Relaxed point defects in Ga8SbAs7 (F-43m)

Each is one defect in a periodic cell, named by the atoms that it adds and removes. Nearby atoms may have rearranged, and its site needn't be the most stable one. Unless it was free, the lattice is the bulk crystal's, which may come from another functional.

One interstitial O atom (As28Ga32OSb4), loosely relaxed in r2SCAN:
65
Lattice="0 11.456 0 -11.456 0 0 0 0 11.456" pbc="T T T"
Sb -0.034 0.042 0.012
As -8.586 2.842 -0.001
As -5.723 11.44 0.01
Ga -1.705 4.48 1.194
Ga -4.269 1.437 1.414
Ga -10.037 7.148 1.425
Ga -7.149 9.993 1.417
Ga -9.881 1.401 1.489
Ga -7.207 4.235 1.47
Ga -4.308 7.256 1.461
Ga -1.489 9.97 1.478
O -1.232 3.069 2.268
As -5.729 2.843 2.845
As -8.585 5.723 2.85
As -2.948 5.802 2.834
As -5.75 8.596 2.869
As -0.007 8.585 2.852
As -8.55 11.385 2.88
As -2.845 11.453 2.878
As -11.236 2.54 3.15
Ga -7.206 1.472 4.236
Ga -1.51 7.22 4.213
Ga -4.247 9.975 4.23
Ga -9.947 4.276 4.265
Ga -4.283 4.269 4.26
Ga -7.148 7.133 4.299
Ga -10.02 9.976 4.313
Ga -1.406 1.256 4.461
As -8.608 2.839 5.721
As -2.849 2.835 5.718
As -5.726 5.688 5.714
Sb -0.038 5.729 5.702
As -8.589 8.551 5.74
As -2.886 8.577 5.717
Sb -5.736 11.441 5.725
As -11.434 11.313 5.841
Ga -7.193 4.285 7.131
Ga -4.317 7.142 7.139
Ga -10.031 1.397 7.172
Ga -4.246 1.471 7.194
Ga -1.491 4.231 7.201
Ga -10.004 7.195 7.21
Ga -7.221 9.958 7.212
Ga -1.464 9.95 7.208
As -5.79 2.834 8.528
As -0.015 2.846 8.581
As -8.622 5.706 8.581
As -2.884 5.716 8.572
As -5.744 8.574 8.589
As -0.022 8.555 8.618
As -8.599 11.433 8.608
As -2.877 11.442 8.59
Ga -4.365 4.255 9.86
Ga -7.152 1.406 10.029
Ga -1.524 1.506 9.96
Ga -10.039 4.263 10.021
Ga -1.447 7.138 10.027
Ga -7.263 7.214 9.954
Ga -10.023 9.983 9.981
Ga -4.313 10.019 10.02
As -3.007 2.896 11.309
As -11.453 5.722 11.434
Sb -5.765 5.742 11.426
As -8.626 8.598 11.448
As -2.875 8.59 11.449

One interstitial Co atom (As28CoGa32Sb4, charge +3, atomic moments summing to 3.3 μB), relaxed in r2SCAN:
65
Lattice="0 11.456 0 -11.456 0 0 0 0 11.456" pbc="T T T"
As -8.574 8.627 0.011
Ga -4.282 1.469 1.409
Ga -1.444 4.305 1.429
Ga -7.064 10.139 1.448
Ga -9.958 1.519 1.466
Ga -7.214 4.265 1.47
Ga -10.017 7.19 1.475
Ga -4.23 7.248 1.466
Ga -1.483 9.996 1.469
As -8.59 0.028 2.847
As -2.848 0.038 2.835
As -11.441 2.896 2.839
As -5.716 2.898 2.832
As -2.855 5.761 2.841
As -5.716 8.617 2.846
As -8.577 5.75 2.856
As -0.006 8.624 2.855
Ga -7.19 1.535 4.203
Ga -9.96 4.273 4.216
Ga -1.48 7.244 4.221
Ga -4.222 10.026 4.202
Ga -1.416 1.468 4.265
Ga -4.282 4.321 4.262
Ga -7.146 7.193 4.276
Ga -10.017 10.048 4.274
As -11.429 0.044 5.687
Sb -5.712 0.045 5.698
As -8.592 2.889 5.705
As -2.846 2.9 5.695
Sb -0.009 5.737 5.712
As -5.695 5.777 5.683
As -8.566 8.637 5.701
As -2.867 8.616 5.701
Ga -7.063 4.285 7.049
Ga -10.018 1.459 7.137
Ga -4.292 7.193 7.139
Ga -9.955 7.251 7.126
Ga -1.472 10.135 7.054
Ga -4.216 1.539 7.173
Ga -1.483 4.265 7.196
Ga -7.194 10.025 7.169
As -5.724 8.641 8.546
As -8.57 0.035 8.554
As -2.866 0.031 8.575
As -5.717 2.892 8.576
As -0.006 2.875 8.565
As -8.574 5.72 8.562
As -2.868 5.748 8.563
As -0.027 8.629 8.559
Ga -1.48 1.512 9.948
Ga -4.228 4.271 9.945
Co -9.946 7.249 9.943
Ga -7.132 7.246 9.941
Ga -9.959 10.063 9.939
Ga -7.146 1.459 9.997
Ga -10.017 4.255 9.998
Ga -1.485 7.19 10
Ga -4.293 10.047 9.996
As -5.697 0.047 11.41
As -8.577 2.877 11.441
As -2.855 2.892 11.428
As -11.439 5.762 11.425
As -2.867 8.626 11.442
Sb -0.007 0.023 11.453
Sb -5.721 5.734 11.455

One interstitial Co atom (As28CoGa32Sb4, charge +1, atomic moments summing to 1.9 μB), loosely relaxed in r2SCAN:
65
Lattice="0 11.456 0 -11.456 0 0 0 0 11.456" pbc="T T T"
As -5.721 0.007 0.014
As -8.597 2.858 0.008
As -2.852 2.864 0.005
As -11.448 5.735 0.014
As -8.592 8.604 0.006
Ga -4.276 1.429 1.427
Ga -1.421 4.294 1.424
Ga -10.025 7.178 1.428
Ga -4.168 7.287 1.421
Ga -7.161 10.033 1.424
Ga -9.97 1.485 1.499
Ga -7.227 4.228 1.474
Ga -1.448 10.007 1.502
Co -5.608 5.835 2.797
As -8.583 0.007 2.875
As -2.858 0.003 2.879
As -11.449 2.872 2.875
As -5.712 2.87 2.882
As -8.586 5.742 2.883
As -2.868 5.73 2.877
As -11.452 8.598 2.878
As -5.725 8.585 2.879
Ga -1.412 1.426 4.308
Ga -7.216 1.489 4.266
Ga -9.968 4.239 4.267
Ga -1.483 7.229 4.263
Ga -10.029 10.043 4.307
Ga -4.226 9.972 4.263
Ga -4.256 4.258 4.369
Ga -7.199 7.197 4.369
As -11.447 0.007 5.746
Sb -5.72 0.003 5.734
As -8.591 2.864 5.746
Sb -11.454 5.736 5.735
As -5.722 5.735 5.748
As -2.85 8.604 5.746
As -2.833 2.842 5.768
As -8.613 8.623 5.768
Ga -10.025 1.431 7.177
Ga -4.246 1.481 7.229
Ga -7.161 4.294 7.175
Ga -1.467 4.256 7.23
Ga -9.973 7.209 7.228
Ga -4.279 7.176 7.168
Ga -7.199 9.989 7.229
Ga -1.416 10.04 7.17
As -8.585 0.006 8.606
As -2.855 0.01 8.6
As -11.449 2.87 8.607
As -5.72 2.871 8.607
As -8.583 5.735 8.608
As -2.854 5.737 8.602
As -11.446 8.6 8.599
As -5.718 8.601 8.604
Ga -7.148 1.432 10.037
Ga -1.475 1.489 9.975
Ga -4.216 4.237 9.975
Ga -10.023 4.307 10.037
Ga -7.218 7.24 9.977
Ga -1.406 7.157 10.026
Ga -9.966 9.979 9.974
Ga -4.299 10.05 10.027
Sb -5.719 5.735 11.438
As -2.81 8.645 11.434
Sb -11.441 0.014 11.454

One interstitial Co atom (As28CoGa32Sb4, atomic moments summing to 1 μB), relaxed in r2SCAN:
65
Lattice="0 11.456 0 -11.456 0 0 0 0 11.456" pbc="T T T"
As -2.865 8.589 0.014
Sb -5.743 5.712 0.05
Ga -4.28 1.411 1.389
Ga -1.445 4.306 1.426
Ga -10.044 7.175 1.39
Ga -7.149 10.01 1.426
Ga -9.975 1.48 1.478
Ga -7.257 4.198 1.491
Ga -4.242 7.213 1.504
Ga -1.483 9.973 1.489
As -0.035 2.85 2.834
As -8.605 11.421 2.834
As -2.862 0.006 2.871
As -5.627 2.855 2.917
As -2.842 5.748 2.876
As -8.6 5.829 2.917
As -11.449 8.593 2.871
As -5.707 8.613 2.876
Co -7.643 3.813 3.835
Ga -7.229 1.431 4.184
Ga -10.024 4.225 4.183
Ga -1.432 1.434 4.302
Ga -4.243 4.32 4.333
Ga -7.135 7.212 4.333
Ga -1.462 7.22 4.256
Ga -10.02 10.023 4.302
Ga -4.235 9.993 4.255
As -11.447 0.007 5.718
Sb -5.734 0.018 5.729
Sb -11.437 5.72 5.729
As -5.71 5.745 5.741
As -2.844 8.611 5.73
As -8.538 2.916 5.791
As -2.835 2.874 5.755
As -8.581 8.621 5.756
Ga -10.03 1.425 7.157
Ga -4.243 1.503 7.211
Ga -7.119 4.335 7.217
Ga -1.471 4.264 7.23
Ga -9.951 7.212 7.212
Ga -4.276 7.178 7.16
Ga -7.19 9.984 7.231
Ga -1.414 10.04 7.16
As -8.581 0.007 8.593
As -2.863 0.009 8.586
As -11.448 2.874 8.594
As -5.7 2.878 8.62
As -2.859 5.742 8.608
As -8.576 5.755 8.62
As -11.445 8.592 8.586
As -5.711 8.596 8.608
Ga -7.152 1.434 10.02
Ga -1.476 1.486 9.965
Ga -10.021 4.304 10.02
Ga -4.238 4.265 9.997
Ga -7.189 7.218 9.997
Ga -1.421 7.169 10.032
Ga -9.969 9.979 9.965
Ga -4.286 10.034 10.033
As -8.606 2.849 11.438
As -2.854 2.873 11.447
As -8.582 8.601 11.447
As -0.001 5.718 11.454
As -5.738 11.454 11.454
Sb -0.005 11.45 11.453

One interstitial Co atom (As28CoGa32Sb4, charge +2, atomic moments summing to 2.6 μB), loosely relaxed in r2SCAN:
65
Lattice="0 11.456 0 -11.456 0 0 0 0 11.456" pbc="T T T"
Sb -0.011 0.019 0
As -8.582 2.875 0.002
As -2.867 8.621 0
As -8.609 8.594 0.05
Ga -4.286 1.464 1.416
Ga -1.431 4.316 1.416
Ga -7.081 10.124 1.437
Ga -9.963 1.496 1.464
Ga -7.212 4.262 1.478
Ga -10.038 7.155 1.506
Ga -4.242 7.235 1.46
Ga -1.483 9.987 1.481
As -8.597 0.018 2.846
As -2.849 0.037 2.842
As -11.443 2.888 2.835
As -5.717 2.895 2.844
As -2.859 5.756 2.838
As -5.721 8.611 2.838
As -8.575 5.736 2.879
As -0.01 8.618 2.874
Ga -7.202 1.512 4.199
Ga -9.966 4.253 4.224
Ga -1.491 7.23 4.226
Ga -4.24 10.016 4.196
Ga -1.419 1.472 4.269
Ga -4.275 4.317 4.27
Ga -7.145 7.19 4.279
Ga -10.021 10.045 4.282
Sb -5.709 0.049 5.685
As -11.426 0.052 5.692
As -8.588 2.879 5.702
As -2.844 2.9 5.709
Sb -0.012 5.731 5.706
As -5.688 5.781 5.688
As -8.554 8.646 5.708
As -2.877 8.616 5.689
Ga -7.062 4.279 7.041
Ga -1.488 10.141 7.036
Ga -10.019 1.469 7.147
Ga -9.959 7.248 7.095
Ga -4.283 7.194 7.145
Ga -4.234 1.526 7.166
Ga -1.481 4.266 7.209
Ga -7.179 10.036 7.177
As -8.562 0.044 8.563
As -2.872 0.039 8.571
As -5.712 2.891 8.575
As -0.001 2.885 8.582
As -8.578 5.684 8.559
As -2.862 5.754 8.577
As -5.717 8.644 8.558
As -0.071 8.641 8.553
Co -9.779 7.448 9.648
Ga -1.484 1.507 9.947
Ga -4.237 4.274 9.947
Ga -7.151 7.257 9.937
Ga -9.943 10.059 9.939
Ga -7.146 1.471 10.011
Ga -10.027 4.272 10.038
Ga -1.466 7.176 10.036
Ga -4.279 10.046 10.007
As -5.697 0.044 11.412
As -2.858 2.892 11.435
As -11.428 5.773 11.438
Sb -5.731 5.742 11.454

One interstitial Fe atom (As28FeGa32Sb4, charge +2, atomic moments summing to 3.7 μB), relaxed in r2SCAN:
65
Lattice="0 11.456 0 -11.456 0 0 0 0 11.456" pbc="T T T"
As -5.728 0.004 0.003
As -11.453 5.727 0.004
Ga -4.281 1.43 1.412
Ga -7.317 4.147 1.405
Ga -1.412 4.274 1.41
Ga -10.028 7.173 1.412
Ga -7.179 10.045 1.409
Ga -9.991 1.463 1.504
Ga -4.167 7.291 1.47
Ga -1.472 9.984 1.481
Fe -5.729 5.7 2.733
As -8.589 0.004 2.871
As -2.862 0.001 2.858
As -11.451 2.865 2.871
As -5.731 2.879 2.862
As -8.583 5.724 2.864
As -2.847 5.714 2.879
As -11.454 8.593 2.858
As -5.737 8.612 2.875
Ga -1.413 1.411 4.292
Ga -7.227 1.491 4.261
Ga -9.969 4.228 4.263
Ga -1.47 7.238 4.259
Ga -10.043 10.041 4.293
Ga -4.218 9.987 4.259
Ga -4.222 4.245 4.377
Ga -7.205 7.229 4.363
As -11.455 0 5.737
Sb -5.725 0.004 5.726
As -8.602 2.855 5.743
Sb -11.453 5.731 5.728
As -5.726 5.729 5.727
As -2.852 8.605 5.73
As -2.832 2.816 5.769
As -8.633 8.618 5.764
Ga -10.034 1.42 7.166
Ga -4.255 1.472 7.232
Ga -1.471 4.248 7.216
Ga -7.172 4.284 7.155
Ga -9.981 7.202 7.23
Ga -4.277 7.179 7.151
Ga -7.208 9.983 7.213
Ga -1.421 10.033 7.159
As -2.856 0.002 8.592
As -5.727 2.874 8.599
As -0.005 2.859 8.59
As -8.582 5.73 8.599
As -2.863 5.733 8.588
As -11.453 8.598 8.592
As -5.722 8.594 8.587
As -8.596 11.448 8.59
Ga -7.148 1.408 10.005
Ga -1.476 1.479 9.963
Ga -4.202 4.222 9.96
Ga -10.046 4.307 10.007
Ga -1.41 7.149 10.014
Ga -7.233 7.256 9.96
Ga -9.977 9.979 9.964
Ga -4.305 10.046 10.015
As -8.652 2.802 11.406
Sb -5.738 5.72 11.438
As -2.835 8.619 11.418
Sb -11.455 0.001 11.45
As -2.849 2.855 11.453
As -8.6 8.607 11.455

One interstitial Fe atom (As28FeGa32Sb4, charge +4, atomic moments summing to 2.3 μB), loosely relaxed in r2SCAN:
65
Lattice="0 11.456 0 -11.456 0 0 0 0 11.456" pbc="T T T"
As -2.877 2.853 0.027
As -0.023 5.703 0.025
Sb -0.108 0.032 0.112
Sb -5.699 5.625 0.109
Ga -4.309 1.417 1.441
Ga -1.442 4.289 1.448
Ga -10.054 7.127 1.424
Ga -7.129 10.056 1.414
Ga -9.96 1.513 1.501
Ga -7.265 4.191 1.539
Ga -4.218 7.226 1.5
Ga -1.537 9.917 1.54
As -5.729 2.844 2.886
As -0.021 2.852 2.882
As -8.606 5.732 2.875
As -2.878 5.709 2.882
As -11.448 8.577 2.873
As -5.74 8.585 2.858
As -8.599 11.446 2.857
As -2.884 11.454 2.887
Ga -7.212 1.485 4.246
Ga -9.96 4.232 4.225
Ga -1.495 7.225 4.223
Ga -4.243 9.97 4.245
Ga -1.438 1.418 4.312
Ga -4.309 4.29 4.312
Ga -7.137 7.137 4.286
Ga -10.044 10.046 4.285
As -11.448 0.007 5.721
As -2.884 2.843 5.732
As -8.599 2.871 5.741
Sb -0.105 5.624 5.705
As -5.719 5.735 5.723
As -8.595 8.587 5.688
As -2.855 8.586 5.741
Sb -5.759 11.423 5.763
Ga -10.034 7.147 7.023
Ga -10.045 1.442 7.139
Ga -7.128 4.314 7.131
Ga -4.279 7.137 7.14
Ga -1.412 10.057 7.132
Ga -4.242 1.485 7.217
Ga -7.243 9.934 7.25
Ga -1.536 4.19 7.269
As -8.597 0.037 8.599
As -11.448 2.855 8.608
As -5.739 2.871 8.603
As -8.604 5.743 8.609
As -2.872 5.731 8.61
As -11.44 8.579 8.609
As -5.682 8.586 8.599
As -2.853 11.448 8.603
Fe -8.847 8.346 8.853
Ga -7.137 1.441 10.047
Ga -1.497 1.515 9.965
Ga -4.22 4.231 9.965
Ga -7.014 7.146 10.037
Ga -4.279 10.047 10.047
Ga -10.043 10.172 10.044
Ga -10.053 4.305 10.058
Ga -1.422 7.128 10.057
As -5.718 0.006 11.45
As -8.607 8.578 11.439
As -8.605 2.854 11.451
As -2.871 8.576 11.452

One interstitial Fe atom (As28FeGa32Sb4, atomic moments summing to 2.1 μB), relaxed in r2SCAN:
65
Lattice="0 11.456 0 -11.456 0 0 0 0 11.456" pbc="T T T"
Ga -4.296 1.427 1.416
Ga -1.423 4.291 1.416
Ga -10.03 7.161 1.417
Ga -7.167 10.033 1.416
Ga -9.976 1.478 1.485
Ga -7.23 4.234 1.471
Ga -4.228 7.231 1.479
Ga -1.483 9.975 1.482
As -8.595 0 2.862
As -2.863 0 2.861
As -5.728 2.848 2.857
As 0 2.858 2.86
As -8.612 5.729 2.859
As -2.834 5.732 2.858
Fe -5.682 5.77 2.897
As -5.721 8.625 2.856
As -0.002 8.593 2.861
Ga -7.218 1.48 4.245
Ga -9.977 4.235 4.245
Ga -1.426 1.423 4.292
Ga -4.269 4.276 4.318
Ga -7.175 7.188 4.317
Ga -1.477 7.219 4.25
Ga -10.031 10.027 4.291
Ga -4.233 9.977 4.251
As -11.452 0 5.723
Sb -5.727 0 5.728
As -2.859 2.849 5.736
As -8.592 2.864 5.724
As -5.719 5.736 5.739
Sb 0.001 5.726 5.731
As -8.601 8.596 5.736
As -2.857 8.596 5.73
Ga -10.027 1.428 7.151
Ga -4.25 1.478 7.219
Ga -1.483 4.247 7.211
Ga -7.156 4.298 7.151
Ga -9.974 7.204 7.218
Ga -4.292 7.161 7.152
Ga -7.206 9.974 7.211
Ga -1.422 10.031 7.153
As -5.728 2.864 8.593
As 0.001 2.862 8.587
As -8.591 5.726 8.592
As -2.864 5.726 8.591
As -5.728 8.59 8.589
As -0.002 8.59 8.592
As -8.594 11.454 8.588
As -2.863 11.451 8.591
Ga -7.155 1.425 10.024
Ga -1.482 1.482 9.964
Ga -4.235 4.234 9.97
Ga -10.028 4.299 10.025
Ga -1.429 7.148 10.026
Ga -7.22 7.22 9.969
Ga -9.975 9.973 9.965
Ga -4.308 10.027 10.025
As -2.859 2.859 11.45
As -11.453 5.727 11.45
Sb -5.726 5.73 11.431
As -8.597 8.595 11.449
As -5.73 0.001 11.451
Sb -0.002 0 11.451
As -8.599 2.855 11.453
As -2.865 8.592 11.453

One interstitial Fe atom (As28FeGa32Sb4, charge +1, atomic moments summing to 2.9 μB), relaxed in r2SCAN:
65
Lattice="0 11.456 0 -11.456 0 0 0 0 11.456" pbc="T T T"
As -2.85 2.862 -0.001
As -8.594 8.605 0
Ga -4.291 1.439 1.416
Ga -7.319 4.14 1.393
Ga -1.408 4.284 1.414
Ga -10.018 7.164 1.416
Ga -7.17 10.047 1.414
Ga -9.991 1.462 1.5
Ga -4.182 7.272 1.478
Ga -1.48 9.976 1.483
As -5.747 2.883 2.847
As -8.575 5.71 2.848
Fe -5.734 5.717 2.758
As -8.589 0.006 2.87
As -2.865 0.003 2.857
As -11.448 2.865 2.87
As -2.826 5.733 2.865
As -11.452 8.591 2.858
As -5.722 8.628 2.866
Ga -1.419 1.418 4.291
Ga -7.219 1.496 4.258
Ga -9.96 4.236 4.258
Ga -1.467 7.233 4.264
Ga -10.037 10.036 4.292
Ga -4.222 9.988 4.264
Ga -4.256 4.3 4.351
Ga -7.155 7.198 4.351
Sb -5.73 0.005 5.729
As 0 0 5.732
As -2.858 2.838 5.735
As -8.59 2.865 5.746
Sb -11.451 5.725 5.729
As -8.617 8.597 5.735
As -2.857 8.598 5.738
As -5.719 5.735 5.776
Ga -10.031 1.424 7.158
Ga -4.25 1.478 7.222
Ga -1.485 4.243 7.202
Ga -7.165 4.288 7.18
Ga -9.977 7.204 7.222
Ga -4.276 7.179 7.185
Ga -7.212 9.97 7.202
Ga -1.422 10.033 7.161
As -2.859 0.004 8.593
As -5.721 2.867 8.602
As -0.012 2.859 8.579
As -8.587 5.734 8.602
As -2.856 5.722 8.597
As -11.451 8.595 8.593
As -5.733 8.599 8.597
As -8.596 11.442 8.58
Ga -7.15 1.405 9.998
Ga -1.478 1.482 9.969
Ga -4.223 4.236 9.979
Ga -10.05 4.306 9.997
Ga -1.413 7.149 10.018
Ga -7.22 7.232 9.979
Ga -9.974 9.976 9.969
Ga -4.306 10.042 10.018
As -8.658 2.797 11.393
As -2.848 8.607 11.428
As -5.728 0.007 11.454
As -11.448 5.727 11.454
Sb -5.742 5.713 11.453
Sb -0.004 11.451 11.454

One interstitial Fe atom (As28FeGa32Sb4, charge +3, atomic moments summing to 3 μB), loosely relaxed in r2SCAN:
65
Lattice="0 11.456 0 -11.456 0 0 0 0 11.456" pbc="T T T"
As -2.864 2.834 0.001
As -0.012 5.722 0.008
As -8.621 8.59 0.002
As -5.733 11.444 0.008
Ga -4.296 1.414 1.422
Ga -1.423 4.265 1.407
Ga -10.041 7.16 1.422
Ga -4.085 7.368 1.408
Ga -7.189 10.032 1.408
Ga -9.969 1.486 1.511
Ga -7.282 4.173 1.47
Ga -1.438 10.017 1.499
Fe -5.577 5.881 2.609
As -5.729 2.854 2.873
As -0.012 2.856 2.871
As -8.601 5.727 2.873
As -2.875 5.694 2.877
As -5.76 8.578 2.877
As -0.005 8.586 2.861
As -8.599 11.443 2.871
As -2.869 11.451 2.861
Ga -1.42 1.408 4.302
Ga -7.229 1.485 4.267
Ga -9.97 4.226 4.267
Ga -1.48 7.242 4.26
Ga -10.048 10.035 4.302
Ga -4.212 9.974 4.259
Ga -4.266 4.229 4.384
Ga -7.227 7.189 4.384
As -8.61 2.845 5.74
As -5.739 5.716 5.738
Sb -0.009 5.722 5.722
As -2.868 8.587 5.736
Sb -5.733 11.445 5.722
As -0.004 11.451 5.736
As -2.838 2.824 5.764
As -8.631 8.618 5.764
Ga -10.037 1.418 7.168
Ga -4.242 1.482 7.231
Ga -1.473 4.248 7.226
Ga -7.178 4.277 7.162
Ga -9.972 7.213 7.231
Ga -4.295 7.161 7.156
Ga -7.207 9.983 7.227
Ga -1.424 10.031 7.152
As -5.74 2.858 8.6
As -0.003 2.859 8.592
As -8.597 5.715 8.599
As -2.87 5.729 8.59
As -5.726 8.585 8.59
As -0.005 8.594 8.583
As -2.861 11.45 8.583
As -8.596 11.453 8.591
Ga -7.152 1.408 10.027
Ga -1.477 1.489 9.959
Ga -4.188 4.209 9.958
Ga -10.047 4.303 10.027
Ga -1.401 7.14 10.003
Ga -7.247 7.266 9.958
Ga -9.966 9.978 9.96
Ga -4.315 10.054 10.003
Sb -11.445 0.011 11.437
As -8.624 2.831 11.43
Sb -5.741 5.714 11.414
As -2.78 8.675 11.381
